Relaxed structures: Os3Hf on amorphous Al2O3

The learned potential PET-MAD made the oxide and the electrode by melting and quenching. DFT then relaxed the atoms toward forces of 0.1 eV/Å.

A periodic stack of oxide and electrode (Al58Hf19O87Os56), relaxed in r2SCAN:
220
Lattice="10.5 0 0 0 10.5 0 0 0 26.8696" pbc="T T T"
O 10.287 10.362 0.027
O 7.822 8.755 0.285
Al 10.146 3.57 0.402
O 7.242 6.184 0.796
Al 0.256 6.662 0.839
O 9.228 2.111 0.96
O 1.423 3.462 1.084
O 1.956 6.66 1.079
O 6.69 3.665 1.246
O 4.173 4.88 1.198
O 4.598 1.961 1.264
Al 7.433 2.026 1.274
O 9.992 5.158 1.357
O 2.5 9.701 1.408
Al 5.051 0.099 1.56
O 6.798 0.406 1.558
Al 10.033 0.647 1.614
O 0.102 8.126 1.916
Al 5.071 3.499 1.97
O 5.654 8.8 1.991
Al 7.404 9.288 1.952
Al 3.014 5.81 2.193
O 0.991 1.236 2.271
Al 1.882 8.342 2.322
Al 7.176 6.232 2.586
O 8.974 10.136 2.778
Al 1.437 2.987 2.894
O 7.938 7.813 2.914
Al 2.434 0.416 2.966
O 3.233 7.413 3.006
O 4.228 0.091 3.144
O 7.769 2.186 3.067
Al 9.768 4.905 3.119
O 5.613 6.24 3.29
Al 4.91 7.831 3.271
O 8.04 4.922 3.372
Al 9.586 8.181 3.39
O 2.381 4.797 3.488
O 10.47 3.475 3.653
O 5.508 3.566 3.683
O 2.582 2.017 3.849
O 10.173 6.442 3.814
O 1.589 9.544 3.807
Al 8.313 0.959 4.223
Al 7.316 3.514 4.216
Al 5.057 10.391 4.69
O 5.174 8.623 4.829
O 6.705 0.447 4.93
Al 5.037 4.649 5.024
O 9.874 0.675 5.118
O 10.032 8.453 5.134
Al 2.548 5.218 5.287
Al 0.576 9.877 5.266
O 8.227 2.468 5.432
O 4.119 6.117 5.476
Al 10.27 6.717 5.547
Al 2.814 2.183 5.614
O 3.814 0.643 5.719
O 3.58 3.773 5.676
O 6.642 4.517 5.74
O 1.154 2.436 6.205
O 1.195 5.906 6.158
Al 4.906 7.527 6.235
Al 9.867 2.139 6.274
O 9.119 5.992 6.634
O 1.472 10.102 6.747
Hf 6.778 1.529 6.892
O 3.495 8.353 6.874
O 6.429 7.012 7.02
Al 7.438 5.436 7.104
Al 3.348 10.137 7.179
Hf 0.025 5.298 8.194
Os 1.241 2.91 8.29
Os 8.975 2.874 8.595
Os 8.157 0.325 8.703
Os 3.738 1.659 8.726
Hf 0.868 10.455 8.715
Hf 7.142 8.038 8.771
Os 5.62 10.386 8.773
Os 3.129 8.009 8.865
Os 6.335 2.734 9.258
Hf 3.255 4.117 9.41
Os 7.814 4.922 9.598
Os 3.292 10.22 10.139
Os 1.144 7.997 10.215
Os 9.29 9.108 10.292
Os 5.122 8.27 10.432
Os 9.75 1.309 10.483
Os 0.031 3.826 10.574
Os 9.448 6.504 10.627
Os 1.83 1.95 10.69
Os 3.542 6.336 10.69
Os 5.611 4.768 10.882
Os 7.13 0.295 11.001
Hf 4.836 1.958 11.211
Os 1.318 5.89 11.585
Os 0.982 10.137 11.59
Os 7.426 8.031 11.653
Hf 7.914 2.878 11.767
Os 5.083 9.746 12.481
Os 5.223 6.757 12.606
Os 7.674 5.683 12.663
Hf 2.707 8.098 12.667
Os 3.013 0.747 12.789
Hf 2.922 3.817 12.814
Os 0.244 2.378 12.891
Os 9.911 4.792 12.863
Hf 8.958 10.332 12.878
Os 10.251 7.825 13.019
Os 5.8 3.873 13.262
Os 6.252 1.22 13.624
Os 1.151 10.054 14.098
Os 1.439 5.873 14.171
Hf 6.795 8.501 14.299
Os 3.926 6.62 14.725
Os 6.515 5.895 14.849
Os 9.872 1.254 14.975
Os 2.064 1.852 15.007
Hf 3.774 9.677 15.137
Os 4.568 2.392 15.202
Hf 7.831 3.328 15.232
Os 0.341 3.846 15.153
Hf 9.367 6.426 15.25
Os 1.493 7.954 15.547
Os 9.556 9.199 15.506
Os 7.468 0.471 15.564
Os 2.858 4.323 15.636
Os 5.386 4.435 16.585
Os 5.295 7.558 16.624
Os 0.949 0.118 16.796
Os 7.781 8.372 17.035
Os 3.454 0.972 17.114
Os 9.251 2.024 17.233
Os 7.491 5.952 17.18
Os 6.102 2.01 17.269
Os 1.315 2.665 17.276
Os 5.552 9.95 17.309
Os 9.369 4.504 17.448
Os 1.076 5.795 17.438
Os 3.472 6.132 17.494
Hf 10.274 8.179 18.027
Hf 2.973 8.775 18.045
Hf 7.899 0.187 18.416
Hf 3.61 3.492 18.374
Hf 7.295 3.638 19.017
Al 10.335 5.109 19.587
Al 2.877 5.947 19.922
O 3.784 8.71 19.882
Al 5.505 9.203 19.99
O 2.986 4.064 20.251
O 9.713 8.472 20.254
O 6.366 4.632 20.418
O 7.232 10.124 20.404
O 8.211 2.394 20.485
O 6.542 7.648 20.458
O 0.255 3.802 20.752
O 1.917 7.249 20.823
Al 8.035 8.537 20.844
Al 5.89 6.112 21.088
O 0.876 1.551 21.223
O 9.958 6.024 21.203
Al 1.896 3.199 21.333
Al 7.324 1.15 21.376
Al 9.772 2.253 21.435
O 4.129 6.282 21.361
Al 0.296 7.56 21.367
Al 3.404 8.275 21.578
O 5 9.363 21.859
O 5.771 1.445 22.087
O 8.901 0.743 22.152
O 2.293 9.59 22.185
Al 1.754 0.71 22.44
O 2.903 2.075 22.401
Al 0.068 4.846 22.421
O 1.863 4.703 22.575
O 8.027 8.566 22.619
O 9.978 3.217 22.95
O 6.423 6.112 22.86
Al 4.521 2.345 22.953
Al 3.347 5.581 23.045
O 4.705 4.088 23.15
O 0.348 7.798 23.168
O 3.106 7.521 23.257
Al 5.434 10.288 23.35
Al 6.808 7.694 23.585
Al 8.735 10.222 23.582
Al 1.721 8.84 23.729
Al 6.271 4.59 23.812
O 0.958 0.146 23.958
O 7.058 0.18 23.97
O 7.516 3.316 23.951
O 9.767 5.465 23.963
O 5.426 8.602 24.254
O 4.676 1.216 24.354
Al 9.327 3.747 24.492
Al 9.578 7.195 24.457
O 9.355 9.058 24.719
O 9.14 1.26 24.813
Al 7.437 1.706 24.793
O 3.51 5.821 24.853
Al 3.987 7.636 24.932
O 7.693 7.099 24.999
O 2.612 8.818 25.342
Al 0.3 1.003 25.431
O 6.022 4.785 25.573
O 0.459 2.966 25.658
O 3.743 3.28 25.988
O 2.01 1.073 26.197
Al 4.815 1.719 26.192
O 8.791 4.117 26.168
Al 4.374 5.125 26.227
O 10.175 7.307 26.208
O 6.618 1.924 26.294
O 4.993 7.096 26.36
Al 9.411 8.93 26.434
Al 2.122 2.81 26.464
Al 6.731 7.452 26.51
Al 2.818 10.055 26.594
O 4.511 10.477 26.71
Al 7.265 4.646 26.804

A periodic stack of oxide and electrode (Al58Hf19O87Os56), relaxed in r2SCAN:
220
Lattice="10.5 0 0 0 10.5 0 0 0 27.9124" pbc="T T T"
O 6.366 3.603 0.441
Al 3.005 6.199 0.357
Al 0.522 0.779 0.519
O 9.125 4.922 0.512
O 6.422 6.081 0.629
O 4.216 1.605 0.739
O 3.695 4.445 0.676
Al 5.989 1.934 0.788
Al 3.01 2.876 0.972
O 1.91 10.158 0.986
Al 3.73 10.378 0.955
O 1.313 6.234 1.143
Al 7.469 4.78 1.226
Al 5.89 7.743 1.205
Al 1.285 8.218 1.23
O 9.987 8.468 1.244
O 4.189 7.028 1.597
Al 10.32 5.539 1.686
O 5.127 9.702 1.815
O 10.334 1.459 1.979
O 6.368 1.62 2.49
O 8.217 10.047 2.545
O 9.221 6.534 2.648
O 6.852 7.867 2.638
O 2.526 2.706 2.677
O 0.373 4.325 2.832
O 7.585 4.319 2.918
O 2.039 8.115 2.892
Al 8.893 8.367 2.937
Al 6.487 10.311 2.877
Al 0.755 2.612 2.995
Al 3.417 6.971 3.209
Al 9.492 0.59 3.44
O 2.817 5.377 3.71
Al 6.891 2.852 3.813
O 10.211 9.395 3.825
Al 8.257 5.766 3.963
Al 3.248 3.665 4.072
O 0.322 1.575 4.334
O 8.22 1.612 4.284
Al 6.292 7.792 4.327
O 4.95 3.188 4.416
Al 0.981 5.233 4.417
Al 1.161 8.599 4.379
O 6.25 9.643 4.517
O 4.415 7.627 4.551
O 8.244 7.693 4.62
O 6.514 6.002 4.67
O 9.68 5.19 4.899
O 1.688 3.665 5.123
O 1.103 6.945 5.12
O 7.382 3.586 5.518
O 2.249 9.368 5.515
Al 0.76 2.257 5.892
Al 3.583 8.272 6.023
Al 8.16 1.969 6.075
Al 6.575 5.023 6.116
O 6.316 1.392 6.228
O 3.418 1.794 6.232
Al 4.961 2.588 6.187
Al 6.112 10.112 6.243
Al 8.384 7.661 6.372
O 9.722 2.969 6.526
Al 9.402 4.724 6.564
O 4.438 9.691 6.625
Al 2.805 0.238 6.811
O 8.719 0.395 6.849
O 1.023 0.775 6.822
O 8.021 5.905 6.828
O 9.973 8.3 6.827
O 5.18 4.307 6.924
O 6.889 8.508 6.855
Al 0.997 7.15 6.994
O 2.79 7.245 7.219
O 0.305 5.505 7.378
Al 10.277 10.097 7.446
Os 8.129 0.711 8.838
Hf 4.903 4.925 8.942
Hf 6.147 8.303 8.884
Hf 0.385 4.764 9.33
Os 1.347 8.945 9.264
Os 3.685 7.609 9.392
Os 5.832 0.383 9.535
Os 3.28 10.452 9.573
Os 6.827 2.803 9.71
Os 4.082 2.29 9.819
Os 9.348 2.667 10.13
Os 7.97 5.024 10.093
Os 10.126 10.418 10.086
Hf 9.403 7.513 10.231
Os 1.448 1.683 10.609
Os 2.73 4.451 10.683
Os 1.388 6.792 10.719
Os 6.513 6.818 11.083
Os 4.978 9.148 11.365
Os 5.327 4.232 11.473
Os 4.018 6.545 11.62
Hf 7.57 9.9 11.618
Os 5.739 1.576 11.812
Hf 2.248 9.363 11.844
Os 9.618 1.32 12.249
Hf 0.545 3.971 12.234
Os 3.287 2.446 12.279
Hf 7.879 3.759 12.381
Os 8.567 6.858 12.592
Os 10.075 9.072 12.556
Os 1.397 1.212 13.22
Os 3.26 4.716 13.362
Hf 1.23 6.847 13.503
Os 6.554 8.094 13.528
Os 5.822 5.663 13.559
Os 7.424 1.407 13.845
Os 3.823 7.832 13.826
Os 5.306 3.018 13.937
Hf 4.894 10.489 13.867
Os 9.752 2.796 14.419
Os 9.446 5.319 14.356
Os 2.269 9.87 14.636
Os 9.649 0.051 14.657
Os 9.158 8.057 14.928
Os 3.256 2.006 15.065
Os 1.385 4.374 15.054
Os 7.417 3.891 15.213
Os 7.135 9.89 15.379
Os 7.314 6.459 15.708
Hf 4.542 5.16 15.86
Os 5.339 8.105 15.875
Os 2.613 7.61 16.131
Os 0.278 6.41 16.192
Hf 0.773 1.567 16.334
Os 0.6 9.03 16.32
Os 8.41 1.623 16.351
Hf 5.717 1.875 16.448
Os 9.771 4.041 16.95
Hf 3.36 10.364 17.058
Os 2.275 5.235 17.442
Os 3.124 2.901 17.512
Hf 8.471 9.156 17.672
Os 5.864 9.778 17.787
Os 8.751 6.346 17.902
Os 6.239 6.91 17.934
Hf 7.322 4.063 18.024
Os 9.639 1.604 18.518
Os 4.698 4.872 18.462
Os 0.621 7.266 18.557
Hf 3.573 7.615 18.636
Os 0.483 9.781 18.58
Os 7.136 1.175 18.692
Os 1.938 1.349 18.805
Hf 0.646 3.931 19.319
Hf 4.91 2.411 19.641
O 0.634 5.782 20.28
Al 5.957 5.747 20.377
O 3.537 8.429 20.637
Al 10.377 1.159 20.864
O 6.59 7.294 21.091
O 0.434 2.887 21.171
O 0.619 9.904 21.262
O 4.939 3.074 21.592
O 4.59 5.928 21.614
Al 4.921 7.781 21.6
Al 2.192 9.145 21.627
Al 0.406 6.564 21.815
O 9.529 7.626 21.951
O 9.356 0.788 22.262
Al 7.783 7.408 22.43
O 1.778 7.567 22.432
Al 9.646 9.477 22.425
Al 3.942 4.529 22.521
Al 0.681 3.503 22.775
O 5.159 8.97 22.778
O 6.875 1.082 22.854
O 2.461 3.462 22.935
Al 5.79 2.428 23.139
O 0.321 5.26 23.064
O 7.992 9.034 23.091
O 2.604 10.136 23.108
O 7.312 6.126 23.441
Al 8.544 1.913 23.515
O 7.321 3.278 23.794
O 10.045 2.813 23.858
O 4.763 3.757 23.921
Al 4.306 9.899 23.933
Al 7.079 10.227 23.932
O 4.462 1.249 23.957
O 3.397 5.777 23.969
Al 2.446 7.206 24.044
O 0.033 9.54 23.974
Al 3.317 2.543 24.264
Al 1.409 0.075 24.364
Al 7.292 4.867 24.598
Al 10.493 5.471 24.798
O 1.81 1.681 24.948
O 3.411 8.468 24.877
O 8.256 0.715 24.96
O 0.902 7.016 24.991
O 5.847 9.809 25.129
Al 4.255 4.949 25.293
Al 0.086 8.553 25.443
O 8.859 5.175 25.456
O 3.229 3.514 25.823
O 5.995 4.844 25.882
O 1.406 9.712 25.983
O 0.624 4.4 26.145
Al 1.616 2.939 26.221
O 9.269 8.146 26.396
Al 2.891 8.888 26.49
Al 8.404 1.144 26.648
Al 9.452 4.24 26.824
O 4.027 6.012 26.786
Al 5.967 9.869 26.862
O 9.121 2.618 26.973
O 4.221 9.767 27.251
O 6.739 0.912 27.417
O 9.539 0.1 27.587
Al 5.345 4.981 27.6
O 2.336 7.844 27.725
O 1.578 2.25 27.877
O 6.952 8.746 27.873
Al 8.847 8.92 27.854

A periodic stack of oxide and electrode (Al58Hf19O87Os56), relaxed in r2SCAN:
220
Lattice="10.5 0 0 0 10.5 0 0 0 27.5908" pbc="T T T"
O 4.871 2.283 0.076
O 10.491 7.275 0.112
Al 6.038 8.483 0.178
O 6.126 10.203 0.315
O 7.059 4.011 0.362
Al 5.356 3.967 0.509
O 0.602 1.57 0.595
Al 0.88 3.337 0.681
O 7.755 8.017 0.665
Al 2.673 5.33 0.854
Al 5.9 1.16 1.135
O 4.589 8.105 1.096
O 0.729 9.51 1.244
Al 8.138 3.394 1.534
O 9.893 3.863 1.547
O 2.452 3.63 1.555
O 7.566 1.686 1.832
O 1.857 6.498 1.944
Al 0.558 7.795 1.881
Al 0.901 0.569 2.077
O 5.074 3.995 2.298
Al 7.898 7.707 2.423
O 9.491 6.884 2.491
O 4.87 1.347 2.594
Al 3.574 2.758 2.649
O 2.439 1.029 2.745
O 6.365 6.817 2.657
Al 4.739 7.65 2.747
Al 9.716 5.143 2.866
O 7.982 4.523 2.969
Al 8.268 0.601 3.082
Al 6.253 5.078 3.133
O 10.044 0.783 3.181
O 7.784 9.35 3.185
Al 3.832 0.238 3.529
O 3.887 6.352 3.58
Al 2.016 6.477 3.804
O 1.056 8.051 3.77
O 0.699 5.011 3.861
O 4.421 9.066 3.855
O 3.005 3.331 4.287
O 8.106 1.246 4.73
O 5.988 5.166 4.837
Al 1.357 3.75 4.996
O 7.827 7.244 4.982
Al 7.819 8.951 5.025
O 3.827 0.88 5.135
Al 10.02 0.893 5.052
Al 0.465 8.819 5.332
O 9.387 9.635 5.33
O 0.002 2.613 5.427
Al 4.31 5.863 5.408
O 1.109 0.023 5.509
O 2.524 6.297 5.517
Al 4.01 2.614 5.675
Al 4.775 9.019 5.707
O 6.396 9.835 5.711
Al 7.395 5.778 5.8
Al 6.962 1.049 6.093
O 5.762 2.376 6.117
O 4.998 7.335 6.247
Al 2.49 0.51 6.548
O 4.19 4.339 6.525
O 8.765 4.848 6.451
O 1.134 4.53 6.614
O 0.354 7.641 6.603
O 3.396 9.476 6.674
O 2.655 2.289 6.792
Al 10.024 3.65 6.952
Al 1.484 6.345 6.987
O 6.479 5.47 7.341
Al 5.75 3.725 7.425
O 8.015 0.827 7.5
Hf 2.645 3.783 8.322
Hf 5.315 6.996 8.397
Hf 8.182 5.242 8.673
Os 7.61 2.471 8.775
Os 10.008 7.802 8.785
Os 3.373 9.48 8.768
Os 1.132 1.059 9.14
Hf 8.824 10.431 9.231
Os 2.403 6.969 9.288
Os 10.085 3.023 9.393
Os 0.36 5.523 9.582
Os 7.622 7.922 9.565
Os 5.235 3.364 9.833
Os 5.587 9.457 9.949
Os 0.983 9.284 10.031
Os 6.442 1.145 10.515
Hf 3.511 1.171 10.496
Os 3.943 5.529 10.514
Os 6.458 5.438 10.732
Os 2.098 3.63 10.893
Os 3.489 8.505 11.046
Os 7.963 3.506 11.08
Os 9.402 6.886 11.231
Hf 0.391 1.523 11.659
Os 10.19 4.435 11.773
Os 5.62 7.462 11.821
Os 7.729 8.917 11.93
Hf 1.487 6.638 12.136
Os 8.203 0.781 12.346
Os 10.218 9.422 12.373
Os 2.237 9.93 12.578
Hf 5.891 2.973 12.75
Os 3.591 4.57 12.832
Os 7.738 5.49 13.098
Hf 5.284 10.369 13.081
Os 3.063 1.795 13.229
Os 8.948 2.973 13.526
Os 1.281 3.6 13.611
Os 9.136 7.543 13.745
Os 3.609 7.927 13.77
Os 5.328 5.726 14.062
Os 6.461 8.149 14.093
Os 1.124 8.439 14.437
Hf 0.181 0.815 14.659
Os 7.331 1.354 14.73
Hf 9.825 5.04 14.927
Os 3.056 10.242 15.013
Os 6.986 4.063 15.234
Hf 2.512 5.744 15.199
Os 8.341 9.515 15.412
Hf 4.607 2.301 15.495
Os 5.71 10.03 15.875
Os 4.733 7.562 16.019
Os 1.306 2.979 16.071
Hf 7.464 6.864 16.185
Os 10.201 7.32 16.207
Os 9.013 2.738 16.284
Os 5.047 5.075 16.684
Os 1.223 9.286 16.871
Os 10.132 0.694 17.291
Os 7.366 0.945 17.305
Os 2.434 1.074 17.258
Os 0.845 5.013 17.361
Os 3.722 9.188 17.539
Os 8.785 4.905 17.655
Os 2.821 6.719 17.8
Os 8.888 9.108 17.78
Os 4.787 1.377 17.908
Os 6.416 3.288 17.883
Hf 3.294 3.887 18.262
Hf 6.297 9.419 18.641
Hf 10.487 2.873 18.76
Hf 5.339 6.585 18.868
Os 8.097 6.975 18.853
Hf 0.312 7.268 18.86
Al 7.598 3.582 20.191
O 9.197 2.735 20.44
O 2.608 4.548 20.425
Al 2.756 6.35 20.497
O 1.242 7.443 20.742
O 5.805 9.883 20.669
O 4.388 7.195 20.755
O 1.107 2.056 21.101
O 6.358 2.463 21.253
O 2.938 9.786 21.293
Al 8.709 6.517 21.357
Al 4.536 8.862 21.389
O 7.803 4.931 21.542
Al 1.36 8.983 21.534
O 0.08 10.181 21.471
Al 6.588 0.708 21.563
Al 9.866 1.55 21.618
O 3.515 2.265 21.581
Al 2.121 3.442 21.642
O 8.303 0.55 21.799
Al 2.413 0.913 21.756
Al 4.944 3.082 22.107
O 8.322 8.031 22.129
O 5.087 4.847 22.252
Al 9.067 9.532 22.296
O 2.723 6.288 22.49
O 10.02 6.095 22.797
Al 6.757 4.829 22.937
Al 4.462 6.431 23.099
O 4.755 8.353 23.088
O 5.851 0.46 23.153
Al 1.175 6.752 23.212
O 1.222 8.521 23.228
O 10.044 2.215 23.316
O 1.876 0.679 23.441
O 1.979 3.6 23.422
O 7.129 3.3 23.738
O 6.427 6.305 23.818
O 4.708 2.903 23.897
O 9.514 9.823 23.992
Al 1.203 2.129 24.333
Al 0.788 9.932 24.346
Al 6.068 1.784 24.391
Al 8.711 2.781 24.366
Al 5.218 9.622 24.434
Al 3.385 3.872 24.555
Al 9.644 5.79 24.554
O 3.948 5.599 24.783
O 0.821 6.285 24.925
O 6.937 9.136 24.983
O 7.769 1.399 25.112
O 9.345 4.205 25.099
Al 7.016 7.35 25.076
Al 8.366 10.25 25.27
O 4.947 0.711 25.385
O 0.46 1.007 25.494
O 8.703 7.045 25.547
O 4.203 8.573 25.593
O 2.699 2.647 25.669
O 1.226 9.127 25.892
Al 4.29 6.61 26.273
Al 3.755 1.411 26.483
O 5.999 7.108 26.514
Al 1.088 6.446 26.623
Al 2.839 8.948 26.598
O 9.286 9.773 26.719
Al 0.629 0.05 27.014
O 2.676 7.128 26.981
Al 9.072 8.046 27.066
O 2.753 0.128 27.168
O 1.312 4.829 27.331
O 4.228 5.205 27.544

A periodic stack of oxide and electrode (Al58Hf19O87Os56), relaxed in r2SCAN:
220
Lattice="10.5 0 0 0 10.5 0 0 0 28.5952" pbc="T T T"
Al 3.558 1.631 0.085
O 4.396 3.212 0.186
Al 9.059 5.642 0.333
O 5.481 7.966 0.313
O 4.846 0.32 0.368
Al 4.189 9.199 0.523
O 9.672 1.264 0.642
O 8.31 3.97 0.601
Al 1.811 5.666 0.579
Al 6.073 3.626 0.697
O 0.166 5.284 0.715
Al 6.535 0.331 0.841
O 8.038 6.85 0.906
Al 9.547 10.039 0.854
O 6.88 2.054 1.053
O 1.895 7.413 1.088
Al 1.05 1.342 1.381
Al 8.711 2.441 1.488
O 5.622 5.275 1.467
Al 6.458 6.922 1.498
O 0.751 10.1 1.791
O 2.871 1.663 1.9
O 2.376 4.816 2.074
O 3.63 9.264 2.194
O 8.964 9.341 2.313
O 0.214 2.597 2.389
O 6.379 10.069 2.442
Al 4.11 5.122 2.476
Al 2.572 7.914 2.671
Al 1.116 3.975 3.073
O 3.893 6.756 3.104
O 8.286 2.128 3.184
O 6.601 7.561 3.168
Al 3.631 2.357 3.359
Al 10.45 9.427 3.38
Al 4.805 9.99 3.358
O 4.676 3.821 3.478
Al 7.633 9.11 3.455
O 4.939 1.213 3.755
O 1.266 8.161 3.845
Al 6.76 1.531 4.024
Al 9.836 2.26 4.122
O 2.213 3.073 4.142
O 10.189 4.105 4.192
O 10.311 0.489 4.312
Al 5.214 7.299 4.3
O 9.072 8.691 4.554
O 7.442 0.049 4.71
O 4.738 8.896 4.656
O 6.715 2.91 5.089
Al 5.349 4.08 5.345
O 1.756 5.586 5.31
O 5.284 5.902 5.325
Al 9.036 0.081 5.55
Al 1.243 7.309 5.531
Al 2.434 3.952 5.743
Al 10.397 4.883 5.799
O 9.187 1.929 6.015
O 10.11 6.656 5.974
O 3.981 3.386 6.115
Al 8.842 7.888 6.127
O 0.907 3.465 6.436
O 7.29 7.275 6.385
Al 7.746 3.164 6.554
O 1.469 8.513 6.705
O 8.944 4.488 6.804
O 6.343 4.387 6.939
O 9.322 9.475 6.903
Al 6.101 6.2 7.034
Al 0.099 2.337 7.507
Al 0.418 9.336 7.824
O 0.755 0.658 7.855
O 7.196 2.248 7.983
Hf 9.021 5.401 8.746
Os 3.95 6.256 8.782
Hf 5.742 3.65 8.856
Os 2.535 4.242 9.251
Hf 8.251 1.557 9.575
Os 5.264 8.484 9.605
Os 6.334 6.095 9.738
Hf 1.336 1.078 9.824
Os 0.046 3.515 9.757
Os 7.838 8.494 9.842
Os 2.554 8.009 10.036
Os 10.373 8.271 10.182
Os 0.783 5.973 10.469
Os 3.735 2.522 10.6
Os 6.517 10.444 10.769
Os 8.064 3.888 10.901
Hf 3.763 5.472 11.21
Os 8.516 6.483 11.236
Hf 3.757 10.199 11.316
Os 6.052 2.281 11.368
Os 10.107 1.898 11.807
Os 1.765 3.303 11.844
Os 0.865 9.817 11.879
Hf 5.841 7.814 12.078
Os 10.085 4.645 12.267
Hf 8.599 9.424 12.335
Os 6.213 4.829 12.354
Os 2.576 7.681 12.447
Os 0.106 7.18 12.96
Hf 3.99 3.343 13.415
Os 2.009 5.329 13.433
Hf 5.751 0.737 13.563
Os 2.506 1.023 13.554
Hf 8.247 2.901 13.723
Hf 8.014 6.218 13.823
Os 4.45 6.413 13.926
Os 4.083 9.181 13.87
Os 10.275 0.515 14.016
Os 0.502 3.019 14.091
Os 1.518 9.229 14.362
Os 6.591 8.478 14.595
Os 7.945 0.155 14.878
Os 6.062 4.341 14.907
Os 10.251 5.249 15.079
Os 1.694 6.993 15.434
Hf 9.509 8.315 15.41
Os 4.402 2.148 15.738
Os 1.789 2.083 16.047
Hf 3.407 4.925 16.038
Os 3.08 10.405 15.975
Os 6.957 2.277 16.148
Os 6.355 6.483 16.083
Os 4.177 7.901 16.17
Os 9.598 2.147 16.319
Os 8.204 4.645 16.374
Os 5.631 10.107 16.44
Os 0.323 10.373 16.616
Os 8.186 0.199 17.382
Os 10.475 6.627 17.354
Os 5.571 4.141 17.75
Os 2.442 6.983 17.922
Os 3.187 2.926 18.027
Hf 0.286 3.946 17.952
Os 2.29 0.692 18.339
Os 5.188 6.892 18.308
Os 8.988 8.421 18.273
Os 3.827 9.218 18.308
Hf 5.523 1.47 18.434
Os 8.106 2.847 18.404
Os 6.492 9.038 18.586
Os 10.397 1.271 18.669
Hf 7.789 5.945 18.762
Os 3.498 5.094 19.053
Hf 0.889 8.971 19.22
Hf 8.234 0.567 19.927
Al 9.08 7.778 20.668
O 8.561 6.077 20.761
Al 9.682 4.659 21.009
O 3.303 4.334 21.157
O 0.207 8.503 21.16
O 0.621 5.6 21.353
O 0.137 3.05 21.474
Al 1.953 3.12 21.714
O 2.374 1.455 21.93
O 8.613 0.835 21.956
O 6.11 6.002 22.004
Al 4.517 5.168 22.151
O 8.075 8.393 22.185
O 8.408 3.923 22.317
Al 9.321 2.393 22.421
Al 1.731 5.789 22.64
Al 0.915 8.698 22.727
O 3.449 6.485 22.791
Al 6.8 7.362 22.891
O 2.55 9.337 22.901
Al 7.07 4.806 22.983
Al 8.555 9.909 22.972
Al 3.091 0.681 23.263
O 5.488 4.024 23.339
O 1.864 4.114 23.264
O 1.031 7.159 23.612
O 5.501 8.299 23.62
O 10.215 9.698 23.602
Al 3.656 8.082 23.651
O 7.56 6.197 24.119
O 3.48 2.233 24.152
O 9.414 2.163 24.172
O 7.392 10.308 24.223
O 4.19 10.36 24.431
Al 5.067 2.838 24.689
Al 5.799 9.735 24.7
Al 2.57 3.753 24.871
O 9.986 5.203 25.099
O 6.502 2.035 25.195
Al 8.124 1.382 25.292
Al 10.084 3.423 25.308
O 2.233 5.498 25.325
Al 0.733 6.524 25.314
O 3.22 8.085 25.379
Al 10.404 9.579 25.353
Al 8.581 6.498 25.635
O 9.863 7.834 25.557
O 1.218 2.845 25.745
O 4.132 3.821 25.847
O 1.431 10.318 25.849
O 9.043 10.446 26.107
Al 3.485 9.795 26.17
O 8.817 2.781 26.428
O 5.343 9.294 26.384
Al 3.071 6.586 26.468
Al 1.783 1.401 26.631
O 7.527 7.798 26.566
O 4.878 6.351 26.694
O 3.497 1.028 26.85
O 1.365 7.109 26.986
Al 5.838 7.746 27.11
O 8.642 5.52 27.166
Al 8.545 9.11 27.217
Al 7.968 3.925 27.377
Al 4.537 4.561 27.38
O 6.287 4.144 27.586
O 2.931 9.1 27.892
O 3.051 5.409 27.978
O 10.151 8.965 28.129
Al 1.331 8.342 28.231
O 1.694 1.679 28.359
O 7.791 9.973 28.555
